Relaxed structures from a DFT study of an adlayer of CH3O on Al-terminated γ-TiAl(110)

They can include metastable forms and reference structures, such as a clean host or a free molecule. Learned potentials proposed many of the starting structures, and made any amorphous part.

A slab (Al48C20H60O20Ti36), relaxed in rev-vdW-DF2 with the first 48 atoms held:
184
Lattice="12.1905 0 0 -4.0635 11.2331 0 0 0 27.5" pbc="T T F"
Al 0 1.404 6
Al 4.064 1.404 6
Al 8.127 1.404 6
Al 0 4.212 6
Al 4.064 4.212 6
Al 8.127 4.212 6
Al 0 7.021 6
Al 4.064 7.021 6
Al 8.127 7.021 6
Al 0 9.829 6
Al 4.064 9.829 6
Al 8.127 9.829 6
Ti 2.032 0 7.404
Ti 6.095 0 7.404
Ti 10.159 0 7.404
Ti 2.032 2.808 7.404
Ti 6.095 2.808 7.404
Ti 10.159 2.808 7.404
Ti -2.032 5.617 7.404
Ti 2.032 5.617 7.404
Ti 6.095 5.617 7.404
Ti -2.032 8.425 7.404
Ti 2.032 8.425 7.404
Ti 6.095 8.425 7.404
Al 0 1.404 8.808
Al 4.064 1.404 8.808
Al 8.127 1.404 8.808
Al 0 4.212 8.808
Al 4.064 4.212 8.808
Al 8.127 4.212 8.808
Al 0 7.021 8.808
Al 4.064 7.021 8.808
Al 8.127 7.021 8.808
Al 0 9.829 8.808
Al 4.064 9.829 8.808
Al 8.127 9.829 8.808
Ti 2.032 0 10.212
Ti 6.095 0 10.212
Ti 10.159 0 10.212
Ti 2.032 2.808 10.212
Ti 6.095 2.808 10.212
Ti 10.159 2.808 10.212
Ti -2.032 5.617 10.212
Ti 2.032 5.617 10.212
Ti 6.095 5.617 10.212
Ti -2.032 8.425 10.212
Ti 2.032 8.425 10.212
Ti 6.095 8.425 10.212
Al 0.011 4.236 11.517
Al 0.016 1.404 11.617
Al 4.064 4.209 11.633
Al 8.085 4.153 11.634
Al 8.118 7 11.557
Al 8.143 9.842 11.58
Al 4.005 1.399 11.652
Al 8.175 1.359 11.667
Al 0.024 7.011 11.674
Al 4.076 7.084 11.652
Al -0.034 9.809 11.671
Al 4.128 9.836 11.709
Ti 2.013 11.209 12.829
Ti 6.072 2.711 12.945
Ti 10.216 2.776 12.903
Ti 6.008 5.655 12.947
Ti -2.105 8.324 12.909
Ti 6.271 8.445 12.945
Ti 2.015 2.981 13.012
Ti -2.147 11.206 12.962
Ti 2.045 8.478 13.121
Ti 2.184 5.691 13.179
Ti 9.61 5.582 13.356
Ti 6.449 11.162 13.397
Al -0.213 4.326 14.028
Al -0.29 6.8 14.418
O 6.054 1.22 14.547
O 1.792 1.462 14.481
Al -0.089 1.751 14.643
H 7.226 3.015 14.574
Al 4.562 7.107 14.617
O -2.365 9.595 14.562
O 2.802 4.206 14.729
Al 4.67 4.292 14.732
O 2.718 7.331 14.819
H 8.091 1.479 14.926
H 3.436 0.316 14.982
C 7.135 1.995 15.079
Al 8.021 9.608 15.096
O 8.748 5.548 15.173
H -0.43 9.24 15.209
Al 4.898 10.059 15.168
H 3.6 2.024 15.325
C 2.886 1.194 15.356
Al 7.145 6.467 15.366
Al 1.891 10.622 15.379
C -1.44 9.328 15.636
H 9.039 3.265 15.97
C 2.216 4.281 16.045
H 1.246 4.795 15.992
O 4.963 8.389 16.02
H 6.932 2.248 16.123
H 1.255 8.022 16.13
H -1.726 8.392 16.129
O -0.123 6.527 16.17
C 2.299 7.719 16.153
O 7.909 8.008 16.158
H 10.357 4.893 16.307
H -1.438 10.154 16.342
O 3.483 10.677 16.285
H 2.536 1.008 16.377
H 2.084 3.267 16.428
C 9.487 5.548 16.403
O -0.262 1.918 16.534
O 5.117 3.766 16.541
H 2.911 8.552 16.489
H -2.35 6.556 16.6
Al 10.919 0.377 16.663
H 2.885 4.846 16.712
O 0.793 10.81 16.729
H 9.09 1.702 16.771
H 2.437 6.877 16.842
O 8.343 10.535 16.783
H 4.83 1.743 17.026
C 9.041 2.79 16.966
H 8.835 5.211 17.22
H -0.065 3.797 17.428
Al 5.818 5.265 17.402
C 5.087 8.492 17.448
C 4.711 2.737 17.474
H 9.951 3.092 17.492
C -0.202 6.725 17.542
C 8.163 7.949 17.578
C 0.069 2.733 17.672
O 7.894 3.108 17.7
H 5.515 9.476 17.695
C 3.47 11.163 17.659
H 6.822 0.755 17.756
H 3.664 2.881 17.783
H -0.68 7.688 17.82
H 5.756 7.711 17.811
H 9.237 8.029 17.79
H 8.527 0.285 17.925
H 1.636 0.392 17.869
H 1.112 2.562 17.985
H -0.791 5.925 18.034
H 0.8 6.724 18.015
H 7.818 6.978 17.959
H 4.119 8.371 17.955
C 0.642 10.288 18.02
C -3.046 10.719 17.96
O 4.271 5.844 18.062
H 7.634 8.748 18.104
H -2.384 9.865 18.128
H 1.287 9.41 18.215
H -0.397 9.957 18.19
O 10.448 0.47 18.347
H 3.183 10.351 18.338
H 5.343 2.784 18.374
H -0.588 2.458 18.507
H -3.688 10.839 18.841
H 0.876 11.049 18.79
H 2.51 5.073 18.852
O 6.637 4.928 19.092
C 3.492 5.486 19.168
Al 7.895 3.611 19.364
H 6.399 10.056 19.645
C 6.21 11.15 19.614
H 3.971 4.719 19.808
H 3.277 6.366 19.809
O 9.306 4.462 19.9
H 5.792 6.669 19.879
H 9.244 0.089 19.985
C 6.472 5.861 20.181
H 10.964 0.387 20.343
H -0.857 4.3 20.286
O 7.292 2.358 20.395
H 7.454 6.278 20.453
C 10.354 4.063 20.745
H 10.344 2.976 20.962
H 6.041 5.346 21.054
H 10.309 4.595 21.714
C 7.196 2.309 21.796
H 6.158 2.493 22.133
H 7.489 1.309 22.165
H 7.846 3.05 22.301

A slab (Al48C20H60O20Ti36), relaxed in rev-vdW-DF2 with the first 48 atoms held:
184
Lattice="12.1905 0 0 -4.0635 11.2331 0 0 0 27.5" pbc="T T F"
Al 0 1.404 6
Al 4.064 1.404 6
Al 8.127 1.404 6
Al 0 4.212 6
Al 4.064 4.212 6
Al 8.127 4.212 6
Al 0 7.021 6
Al 4.064 7.021 6
Al 8.127 7.021 6
Al 0 9.829 6
Al 4.064 9.829 6
Al 8.127 9.829 6
Ti 2.032 0 7.404
Ti 6.095 0 7.404
Ti 10.159 0 7.404
Ti 2.032 2.808 7.404
Ti 6.095 2.808 7.404
Ti 10.159 2.808 7.404
Ti -2.032 5.617 7.404
Ti 2.032 5.617 7.404
Ti 6.095 5.617 7.404
Ti -2.032 8.425 7.404
Ti 2.032 8.425 7.404
Ti 6.095 8.425 7.404
Al 0 1.404 8.808
Al 4.064 1.404 8.808
Al 8.127 1.404 8.808
Al 0 4.212 8.808
Al 4.064 4.212 8.808
Al 8.127 4.212 8.808
Al 0 7.021 8.808
Al 4.064 7.021 8.808
Al 8.127 7.021 8.808
Al 0 9.829 8.808
Al 4.064 9.829 8.808
Al 8.127 9.829 8.808
Ti 2.032 0 10.212
Ti 6.095 0 10.212
Ti 10.159 0 10.212
Ti 2.032 2.808 10.212
Ti 6.095 2.808 10.212
Ti 10.159 2.808 10.212
Ti -2.032 5.617 10.212
Ti 2.032 5.617 10.212
Ti 6.095 5.617 10.212
Ti -2.032 8.425 10.212
Ti 2.032 8.425 10.212
Ti 6.095 8.425 10.212
Al -0.04 4.169 11.612
Al -0.013 7.018 11.572
Al 8.137 7.012 11.603
Al 0.009 9.888 11.554
Al 8.113 9.877 11.606
Al 0.008 1.434 11.67
Al 4.07 1.412 11.682
Al 8.111 1.402 11.655
Al 4.109 4.204 11.702
Al 8.09 4.22 11.652
Al 4.115 6.976 11.65
Al 4.087 9.78 11.664
Ti 10.152 0.056 12.915
Ti 2.023 8.318 12.899
Ti -2.111 8.509 12.864
Ti 2.092 11.224 12.936
Ti 10.053 2.829 12.972
Ti 1.883 5.526 12.985
Ti -1.992 5.691 12.993
Ti 6.187 8.372 12.985
Ti 2.023 0.099 13.236
Ti 6.053 2.687 13.203
Ti 1.992 2.873 13.207
Ti 6.171 5.641 13.167
O 0.555 8.681 14.286
Al -0.233 4.182 14.393
Al 3.779 6.884 14.41
Al 8.249 9.936 14.419
O 10.494 1.432 14.525
O 6.31 9.877 14.47
Al -0.091 6.967 14.597
H 2.626 9.09 14.601
Al 4.521 4.187 14.731
O 6.952 6.894 14.717
O 2.644 4.337 14.751
H 1.429 10.525 14.793
Al 4.442 1.331 14.858
Al 0.245 1.459 14.868
Al 8.782 7.363 14.887
C 1.559 9.406 14.918
O -0.843 11.148 14.877
H 4.446 10.229 15.336
H 8.664 1.137 15.46
Al 9.506 4.772 15.52
H 5.09 8.586 15.522
C 5.359 9.645 15.522
C 9.712 1.354 15.722
H -1.38 9.301 15.651
Al 6.707 2.955 15.986
H 1.147 5 16.044
O 8.339 8.939 15.981
H 1.629 9.287 16.015
C -1.143 10.312 16.002
C 2.12 4.49 16.085
H 5.389 6.575 16.074
C 6.474 6.656 16.063
O 3.495 7.167 16.135
H 9.783 2.311 16.242
O -1.112 4.11 16.195
O -0.079 6.903 16.342
H 10.118 0.583 16.384
H 6.89 5.713 16.405
O 9.258 6.394 16.398
H 5.767 9.9 16.506
H -2.007 10.722 16.543
O 0.308 1.333 16.632
H 2.035 3.504 16.553
O 5.217 4.002 16.57
O 8.167 3.979 16.625
H 2.774 5.169 16.645
H 6.793 7.467 16.72
H -0.274 10.251 16.683
O 4.511 1.282 16.79
H 2.457 1.594 16.936
H 7.561 10.416 17.194
C 3.736 7.844 17.345
H 3.33 8.874 17.335
C 8.033 9.433 17.286
O 7 1.752 17.471
C -0.631 4.108 17.542
C 0.597 7.29 17.506
H -1.978 7.864 17.51
H 0.959 8.334 17.493
Al 5.873 0.243 17.605
C 3.343 1.563 17.581
H 0.362 3.661 17.573
H 4.815 7.914 17.589
H 1.468 6.642 17.698
C 9.616 6.96 17.664
H 7.346 8.769 17.836
C 4.939 4.54 17.871
H -0.562 5.13 17.927
H -3.241 9.545 17.884
C 0.242 1.217 18.019
H 9.011 2.084 17.986
C 8.11 4.394 18.017
H 3.858 4.625 18.04
H 5.375 5.544 17.992
H 8.437 0.393 18.142
H 3.458 2.523 18.102
H 7.705 5.408 18.099
H 10.902 3.498 18.179
H -1.976 6.254 18.243
H 8.713 7.2 18.244
H 3.258 7.326 18.191
H 3.201 0.768 18.332
C 8.166 1.455 18.272
H 0.774 0.323 18.386
H 11.387 1.155 18.386
H -0.059 7.215 18.39
H 0.711 2.076 18.534
H 9.109 4.372 18.465
H 7.462 3.716 18.576
H 5.351 3.878 18.642
H 7.944 1.617 19.338
H -0.957 9.615 19.27
O 5.592 0.376 19.48
H 5.517 10.165 19.56
H 5.928 2.416 19.803
O 3.566 9.512 19.835
C 5.336 1.592 20.226
H 4.268 1.851 20.168
O 0.786 8.904 20.177
C -0.582 9.196 20.233
C 4.846 9.754 20.347
H -1.163 8.276 20.435
Al 2.039 10.079 20.447
H 5.314 8.817 20.708
H -0.842 9.925 21.028
H 4.85 10.473 21.19
H 5.618 1.434 21.274
O 2.144 10.733 22.056
C 2.335 10.003 23.244
H 1.617 9.166 23.342
H 3.355 9.575 23.31
H 2.197 10.665 24.117

A slab (Al48C24H72O24Ti36), relaxed in rev-vdW-DF2 with the first 48 atoms held:
204
Lattice="12.1905 0 0 -4.0635 11.2331 0 0 0 27.5" pbc="T T F"
Al 0 1.404 6
Al 4.064 1.404 6
Al 8.127 1.404 6
Al 0 4.212 6
Al 4.064 4.212 6
Al 8.127 4.212 6
Al 0 7.021 6
Al 4.064 7.021 6
Al 8.127 7.021 6
Al 0 9.829 6
Al 4.064 9.829 6
Al 8.127 9.829 6
Ti 2.032 0 7.404
Ti 6.095 0 7.404
Ti 10.159 0 7.404
Ti 2.032 2.808 7.404
Ti 6.095 2.808 7.404
Ti 10.159 2.808 7.404
Ti -2.032 5.617 7.404
Ti 2.032 5.617 7.404
Ti 6.095 5.617 7.404
Ti -2.032 8.425 7.404
Ti 2.032 8.425 7.404
Ti 6.095 8.425 7.404
Al 0 1.404 8.808
Al 4.064 1.404 8.808
Al 8.127 1.404 8.808
Al 0 4.212 8.808
Al 4.064 4.212 8.808
Al 8.127 4.212 8.808
Al 0 7.021 8.808
Al 4.064 7.021 8.808
Al 8.127 7.021 8.808
Al 0 9.829 8.808
Al 4.064 9.829 8.808
Al 8.127 9.829 8.808
Ti 2.032 0 10.212
Ti 6.095 0 10.212
Ti 10.159 0 10.212
Ti 2.032 2.808 10.212
Ti 6.095 2.808 10.212
Ti 10.159 2.808 10.212
Ti -2.032 5.617 10.212
Ti 2.032 5.617 10.212
Ti 6.095 5.617 10.212
Ti -2.032 8.425 10.212
Ti 2.032 8.425 10.212
Ti 6.095 8.425 10.212
Al 8.152 1.378 11.582
Al 0.006 4.224 11.639
Al 4.062 4.199 11.618
Al 8.165 4.227 11.587
Al 4.067 6.99 11.646
Al 0.021 7.063 11.623
Al 4.07 9.84 11.617
Al -0.003 1.396 11.661
Al 4.048 1.425 11.668
Al 8.132 7.046 11.655
Al 8.092 9.839 11.652
Al 0.01 9.856 11.673
Ti 6.247 2.739 12.946
Ti 10.143 2.834 12.909
Ti 2.092 8.431 12.899
Ti 2.015 0.006 12.995
Ti 6.118 0.023 12.986
Ti 1.954 5.62 12.993
Ti -1.955 5.671 13.042
Ti -2.05 8.525 12.964
Ti 6.033 8.493 13.012
Ti 6.038 11.22 12.964
Ti 6.2 5.582 13.089
Ti 1.844 2.825 13.255
Al 4.189 4.293 14.215
H 6.441 4.143 14.255
Al 8.311 4.312 14.399
O 5.946 7.053 14.412
Al -0.057 7.252 14.371
H 8.879 7.827 14.397
H 2.794 9.86 14.432
Al 4.021 1.484 14.515
O 9.856 1.453 14.474
Al 7.955 1.478 14.811
O 1.44 8.311 14.795
O -2.358 9.743 14.78
H 1.062 10.375 14.92
Al -0.386 4.542 15.022
O 1.092 5.842 15.041
C 4.931 6.23 14.956
H 3.99 6.796 14.963
O 0.908 3.166 15.079
C 8.851 8.716 15.106
H 7.843 9.156 15.071
C 1.864 9.622 15.07
H -0.424 1.211 15.212
C 10.777 1.533 15.566
O 4.21 3.158 15.692
Al 5.459 9.907 15.669
H 10.809 2.574 15.924
O 8.087 3.068 15.854
H 5.212 5.947 15.984
O 8.31 0.177 16.137
H 9.084 8.256 16.08
H 2.301 9.683 16.074
O 3.721 0.403 16.247
H 2.613 5.114 16.243
C 1.902 5.95 16.235
H 2.441 6.903 16.226
H 2.05 1.905 16.256
Al -1.521 10.272 16.274
H 10.442 0.902 16.4
C 1.28 2.673 16.368
O 4.431 8.674 16.424
H 5.668 0.867 16.71
O -0.79 4.741 16.765
O -0.726 8.85 16.847
H 0.417 2.224 16.886
H 1.669 3.476 17.011
C 4.499 3.442 17.058
H 1.245 5.891 17.114
C 4.806 0.4 17.202
C 8.508 3.386 17.189
H 8.992 4.373 17.18
H 5.54 3.167 17.305
H 4.362 4.516 17.268
H 6.587 7.089 17.393
C 7.971 0.293 17.527
H 1.01 10.611 17.493
O -2.866 10.674 17.466
H 9.229 2.648 17.57
H 1.107 8.322 17.649
H 7.371 1.195 17.706
H 3.808 2.892 17.717
H 6.348 5.333 17.689
C 4.255 8.256 17.72
H 4.266 7.151 17.806
Al 7.428 10.246 17.784
H 7.644 3.417 17.87
C 0.035 8.362 17.916
H 3.326 10.652 17.855
H 8.89 0.36 18.133
H 4.543 0.976 18.101
C -0.772 4.369 18.079
H 7.918 6.085 18.069
C 6.832 6.244 18.052
H -0.28 7.332 18.171
H -2.59 8.107 18.222
H 3.297 8.61 18.159
H -0.924 3.286 18.26
H 5.061 8.652 18.398
H 1.753 1.171 18.541
C 1.791 0.078 18.635
H 0.246 4.615 18.559
H -1.522 4.921 18.682
H -0.056 8.975 18.836
H -1.229 10.982 18.756
O 11.009 0.308 18.864
H 2.307 6.954 19.068
O 7.953 8.904 19.247
C -2.957 8.212 19.25
O 6.348 6.525 19.398
H -2.821 11.019 19.537
H 3.374 5.677 19.714
H 9.141 7.216 19.707
H -2.23 8.793 19.835
H 3.615 1.942 19.982
H 8.108 2.251 19.984
C 2.64 6.458 19.991
O 1.872 3.045 20.105
H 4.758 10.725 20.105
C 11.256 0.785 20.167
H -0.105 1.511 20.189
Al 6.658 8.141 20.201
O 7.793 4.263 20.334
Al 0.881 4.368 20.536
H 10.363 1.298 20.56
H 3.165 7.204 20.612
C 3.05 2.544 20.716
O 1.53 5.94 20.697
H 3.508 9.573 20.663
C 8.024 2.957 20.829
Al 6.691 5.452 20.854
C 4.494 10.011 20.898
H 7.439 11.198 20.874
O 5.464 8.997 21.035
H 3.723 3.342 21.073
O -0.605 4.121 21.335
H 9.84 5.238 21.252
H 8.974 2.92 21.39
H 7.21 2.61 21.49
O 7.344 7.052 21.523
H 2.803 1.886 21.569
H 4.407 10.562 21.85
O 5.414 4.915 21.852
C -1.437 5.142 21.863
H -0.929 6.123 21.9
H 3.503 5.352 22.529
H 4.665 6.688 22.704
C 4.557 5.589 22.753
H -1.739 4.875 22.892
C 7.631 7.399 22.888
H 8.688 7.693 22.972
H 6.984 8.23 23.2
H 7.447 6.531 23.535
H 4.766 5.265 23.788

A slab (Al48C24H72O24Ti36), relaxed in rev-vdW-DF2 with the first 48 atoms held:
204
Lattice="12.1905 0 0 -4.0635 11.2331 0 0 0 27.5" pbc="T T F"
Al 0 1.404 6
Al 4.064 1.404 6
Al 8.127 1.404 6
Al 0 4.212 6
Al 4.064 4.212 6
Al 8.127 4.212 6
Al 0 7.021 6
Al 4.064 7.021 6
Al 8.127 7.021 6
Al 0 9.829 6
Al 4.064 9.829 6
Al 8.127 9.829 6
Ti 2.032 0 7.404
Ti 6.095 0 7.404
Ti 10.159 0 7.404
Ti 2.032 2.808 7.404
Ti 6.095 2.808 7.404
Ti 10.159 2.808 7.404
Ti -2.032 5.617 7.404
Ti 2.032 5.617 7.404
Ti 6.095 5.617 7.404
Ti -2.032 8.425 7.404
Ti 2.032 8.425 7.404
Ti 6.095 8.425 7.404
Al 0 1.404 8.808
Al 4.064 1.404 8.808
Al 8.127 1.404 8.808
Al 0 4.212 8.808
Al 4.064 4.212 8.808
Al 8.127 4.212 8.808
Al 0 7.021 8.808
Al 4.064 7.021 8.808
Al 8.127 7.021 8.808
Al 0 9.829 8.808
Al 4.064 9.829 8.808
Al 8.127 9.829 8.808
Ti 2.032 0 10.212
Ti 6.095 0 10.212
Ti 10.159 0 10.212
Ti 2.032 2.808 10.212
Ti 6.095 2.808 10.212
Ti 10.159 2.808 10.212
Ti -2.032 5.617 10.212
Ti 2.032 5.617 10.212
Ti 6.095 5.617 10.212
Ti -2.032 8.425 10.212
Ti 2.032 8.425 10.212
Ti 6.095 8.425 10.212
Al 0.015 1.399 11.647
Al 4.079 1.399 11.647
Al 8.143 1.399 11.647
Al 0.015 7.016 11.647
Al 4.079 7.016 11.647
Al 8.142 7.016 11.647
Al 0.017 4.21 11.654
Al 4.08 4.21 11.654
Al 8.144 4.21 11.654
Al 0.017 9.827 11.654
Al 4.08 9.827 11.654
Al 8.144 9.827 11.654
Ti 2.051 2.789 13.028
Ti 6.116 2.79 13.027
Ti 10.178 2.79 13.027
Ti -2.009 5.612 13.038
Ti 2.054 5.612 13.037
Ti 6.118 5.612 13.038
Ti -2.011 8.407 13.028
Ti 2.052 8.406 13.027
Ti 6.115 8.406 13.028
Ti -2.009 11.229 13.038
Ti 2.054 11.229 13.038
Ti 6.118 11.229 13.037
O 0.846 0.005 14.9
O 4.909 0.005 14.9
O 8.973 0.004 14.898
O 0.824 2.766 14.876
O 4.89 2.766 14.875
O 8.953 2.767 14.876
Al -0.377 4.196 14.884
Al 3.688 4.195 14.881
Al 7.751 4.197 14.884
O 0.846 5.62 14.898
O 4.908 5.621 14.9
O 8.973 5.621 14.9
O 0.826 8.384 14.875
O 4.888 8.383 14.876
O 8.953 8.383 14.876
Al -0.376 9.813 14.885
Al 3.687 9.812 14.883
Al 7.752 9.812 14.883
Al -0.402 1.37 15.054
Al 3.662 1.371 15.054
Al 7.726 1.371 15.053
Al -0.401 6.987 15.052
Al 3.661 6.987 15.054
Al 7.726 6.987 15.054
C 1.59 0.274 16.114
C 5.655 0.275 16.112
C 9.719 0.275 16.11
H 2.558 2.621 16.078
H 6.623 2.621 16.08
H 10.687 2.622 16.078
C 1.581 3.075 16.053
C 5.646 3.076 16.052
C 9.71 3.076 16.053
H 1.728 4.118 16.089
H 5.794 4.119 16.087
H 9.855 4.12 16.09
H -1.47 5.491 16.067
H 2.593 5.488 16.064
H 6.655 5.491 16.067
C 1.592 5.891 16.109
C 5.653 5.891 16.113
C 9.719 5.892 16.112
H -1.504 8.237 16.079
H 2.56 8.239 16.077
H 6.622 8.237 16.079
C -2.481 8.692 16.052
C 1.583 8.693 16.052
C 5.644 8.692 16.053
H -2.334 9.736 16.088
H 1.729 9.736 16.088
H 5.792 9.735 16.09
H -1.471 11.107 16.069
H 2.593 11.108 16.066
H 6.657 11.105 16.066
H 1.62 1.31 16.315
H 5.685 1.312 16.313
H 9.75 1.311 16.31
H -2.442 6.928 16.313
H 1.623 6.928 16.309
H 5.683 6.927 16.315
O -0.367 4.279 16.743
O 3.695 4.276 16.739
O 7.76 4.278 16.743
O -0.367 9.894 16.743
O 3.696 9.895 16.742
O 7.759 9.893 16.741
H 1.043 2.782 16.939
H 5.108 2.784 16.937
H 9.173 2.781 16.938
H 1.086 5.417 16.942
H 5.146 5.414 16.944
H 9.212 5.417 16.944
H -3.018 8.399 16.938
H 1.046 8.398 16.937
H 5.107 8.398 16.938
H -2.98 11.031 16.945
H 1.085 11.032 16.944
H 5.149 11.033 16.943
O -0.437 1.452 16.953
O 3.629 1.452 16.951
O 7.693 1.452 16.951
O -0.434 7.069 16.95
O 3.626 7.067 16.953
O 7.692 7.068 16.951
C -0.908 4.205 18.022
C 3.156 4.203 18.019
C 7.219 4.203 18.021
C -0.908 9.82 18.022
C 3.156 9.821 18.02
C 7.218 9.819 18.02
H 2.556 3.296 18.186
H 6.618 3.296 18.187
H 10.68 3.299 18.188
H -1.51 8.914 18.188
H 2.555 8.913 18.186
H 6.617 8.913 18.186
C 0.033 1.4 18.259
C 4.099 1.4 18.258
C 8.162 1.399 18.257
H -1.544 5.075 18.26
H 2.519 5.073 18.257
H 6.581 5.072 18.259
C 0.036 7.016 18.257
C 4.097 7.016 18.259
C 8.162 7.016 18.258
H -1.545 10.69 18.259
H 2.518 10.69 18.259
H 6.581 10.689 18.258
H 0.633 0.498 18.482
H 4.699 0.499 18.481
H 8.764 0.499 18.48
H 0.681 2.258 18.538
H 4.746 2.258 18.537
H 8.807 2.259 18.537
H 0.637 6.115 18.48
H 4.7 6.116 18.482
H 8.762 6.115 18.481
H 0.683 7.875 18.536
H 4.743 7.875 18.538
H 8.808 7.875 18.537
H -0.104 4.191 18.783
H 3.961 4.19 18.779
H 8.023 4.19 18.782
H -0.104 9.807 18.783
H 3.96 9.807 18.781
H 8.023 9.806 18.781
H 3.258 1.402 18.98
H 7.321 1.399 18.979
H 11.383 1.402 18.981
H -0.805 7.018 18.978
H 3.257 7.017 18.982
H 7.321 7.018 18.979

A slab (Al48C24H72O24Ti36), relaxed in rev-vdW-DF2 with the first 48 atoms held:
204
Lattice="12.1905 0 0 -4.0635 11.2331 0 0 0 27.5" pbc="T T F"
Al 0 1.404 6
Al 4.064 1.404 6
Al 8.127 1.404 6
Al 0 4.212 6
Al 4.064 4.212 6
Al 8.127 4.212 6
Al 0 7.021 6
Al 4.064 7.021 6
Al 8.127 7.021 6
Al 0 9.829 6
Al 4.064 9.829 6
Al 8.127 9.829 6
Ti 2.032 0 7.404
Ti 6.095 0 7.404
Ti 10.159 0 7.404
Ti 2.032 2.808 7.404
Ti 6.095 2.808 7.404
Ti 10.159 2.808 7.404
Ti -2.032 5.617 7.404
Ti 2.032 5.617 7.404
Ti 6.095 5.617 7.404
Ti -2.032 8.425 7.404
Ti 2.032 8.425 7.404
Ti 6.095 8.425 7.404
Al 0 1.404 8.808
Al 4.064 1.404 8.808
Al 8.127 1.404 8.808
Al 0 4.212 8.808
Al 4.064 4.212 8.808
Al 8.127 4.212 8.808
Al 0 7.021 8.808
Al 4.064 7.021 8.808
Al 8.127 7.021 8.808
Al 0 9.829 8.808
Al 4.064 9.829 8.808
Al 8.127 9.829 8.808
Ti 2.032 0 10.212
Ti 6.095 0 10.212
Ti 10.159 0 10.212
Ti 2.032 2.808 10.212
Ti 6.095 2.808 10.212
Ti 10.159 2.808 10.212
Ti -2.032 5.617 10.212
Ti 2.032 5.617 10.212
Ti 6.095 5.617 10.212
Ti -2.032 8.425 10.212
Ti 2.032 8.425 10.212
Ti 6.095 8.425 10.212
Al 0.016 1.407 11.626
Al 8.153 1.407 11.647
Al 0.01 4.22 11.645
Al 4.076 7.004 11.641
Al 8.143 6.994 11.639
Al 8.147 9.818 11.638
Al 4.069 1.406 11.678
Al 4.069 4.195 11.651
Al 8.142 4.209 11.654
Al 0.018 7.008 11.67
Al 0.003 9.829 11.658
Al 4.097 9.823 11.659
Ti 6.121 0.018 12.992
Ti 10.239 0.014 13.009
Ti 1.989 2.804 13.044
Ti 6.138 2.817 13.049
Ti 10.191 2.809 13.04
Ti 2.068 5.586 13.048
Ti -2.046 8.418 13.016
Ti 2.047 8.38 13.009
Ti 6.146 8.356 12.996
Ti 6.088 5.587 13.063
Ti 10.168 5.573 13.057
Ti -2.064 11.209 13.059
Al 3.77 1.369 14.689
Al -0.254 6.981 14.691
Al 3.798 9.814 14.67
O 9.012 0.054 14.834
O 4.896 8.307 14.799
Al 7.781 9.793 14.836
O 0.894 11.166 14.836
O 0.727 2.78 14.929
O 4.925 2.842 14.896
O 8.996 2.783 14.895
Al 7.735 4.178 14.925
O 0.912 5.536 14.918
O 4.831 5.567 14.95
O 8.96 5.605 14.937
O 8.968 8.361 14.876
O 0.853 8.487 14.868
O 0.846 0.008 14.994
Al -0.419 1.334 15.091
Al 7.74 1.391 15.068
Al 3.606 4.134 15.069
Al -0.435 4.244 15.065
Al 3.63 6.98 15.103
Al 7.73 6.976 15.067
Al -0.402 9.843 15.112
H 5.822 9.71 15.913
C 5.742 0.285 15.99
H 5.858 1.333 16.001
H 2.472 2.479 16.021
H -1.468 8.14 16.003
H 6.62 8.202 16.006
H 2.594 8.372 16.004
C -2.397 8.694 16.014
C 5.654 8.67 15.951
H -2.247 9.74 15.989
H 2.623 10.993 15.99
H 6.673 11.065 16.038
C 9.745 0.269 16.061
H 10.74 2.625 16.107
H 6.63 2.699 16.128
C 1.542 3.023 16.092
C 9.756 3.081 16.064
H 9.879 4.13 16.138
H 6.596 5.426 16.079
H -1.513 5.567 16.123
C 1.636 5.881 16.118
C 5.607 5.855 16.137
C 1.572 8.689 16.1
C 5.608 3.042 16.153
H 1.694 4.066 16.18
H 2.619 5.425 16.156
C 9.651 5.871 16.185
H 1.745 6.928 16.192
H -1.503 11.176 16.163
C 1.525 0.189 16.27
H 9.784 1.298 16.297
H 5.68 6.898 16.301
H 1.613 9.722 16.323
H 5.644 4.076 16.355
H 9.66 6.91 16.384
H 1.492 1.209 16.547
O 3.694 1.407 16.5
O -0.353 7.059 16.511
O 3.739 9.886 16.515
O 7.713 9.789 16.691
O 7.749 4.221 16.791
H 5.23 0.053 16.918
O 7.713 1.422 16.948
O -0.374 4.309 16.938
H 1.089 8.183 16.919
H 5.128 8.432 16.859
H 5.164 11.017 16.877
H 5.091 2.563 16.967
H 0.994 2.746 16.98
H 9.237 2.768 16.955
O 3.634 4.195 16.971
H 5.095 5.431 16.994
H 9.116 5.366 16.974
H 1.097 5.533 16.999
O 3.633 7.09 17.017
O 7.644 7.064 16.951
H -2.905 8.507 16.955
O -0.41 9.855 16.984
H -3.018 10.824 17.029
O -0.496 1.381 17.065
C 3.41 1.417 17.849
C 3.361 9.835 17.847
C -0.643 7.012 17.858
C 7.205 9.792 17.98
H 2.729 2.224 18.124
C 7.168 4.189 18.056
H -1.342 6.219 18.12
H 2.772 8.94 18.084
H 2.767 10.715 18.134
H 2.941 0.484 18.185
C 8.209 1.432 18.248
H 6.566 3.282 18.236
C -1.022 4.059 18.151
C 2.972 4.404 18.186
H 6.522 5.061 18.249
H -1.101 7.948 18.206
H 6.597 8.903 18.204
H 6.586 10.68 18.188
H 10.876 3.013 18.268
H 2.027 3.841 18.293
H 10.235 4.636 18.289
H 2.696 5.455 18.343
C 8.101 7.027 18.261
C 4.224 7.067 18.281
C 0.083 9.844 18.287
C 0.026 1.331 18.359
H 5.017 7.826 18.43
H 0.695 0.472 18.54
H 8.93 0.617 18.453
H 4.335 1.564 18.454
H 8.736 2.365 18.523
H 4.695 6.101 18.541
H 8.687 6.122 18.504
H 0.277 6.835 18.461
H 8.754 7.882 18.531
H 0.712 8.967 18.518
H 4.249 9.819 18.509
H 0.703 10.723 18.542
H 0.609 2.23 18.644
H 8.024 9.804 18.727
H 7.949 4.207 18.841
H 7.386 1.319 18.982
H 3.626 4.099 19.027
H -0.359 4.326 18.998
H 7.253 7.045 18.974
H -0.753 9.832 19.018
H 11.399 1.25 19.103
H 3.467 7.26 19.067
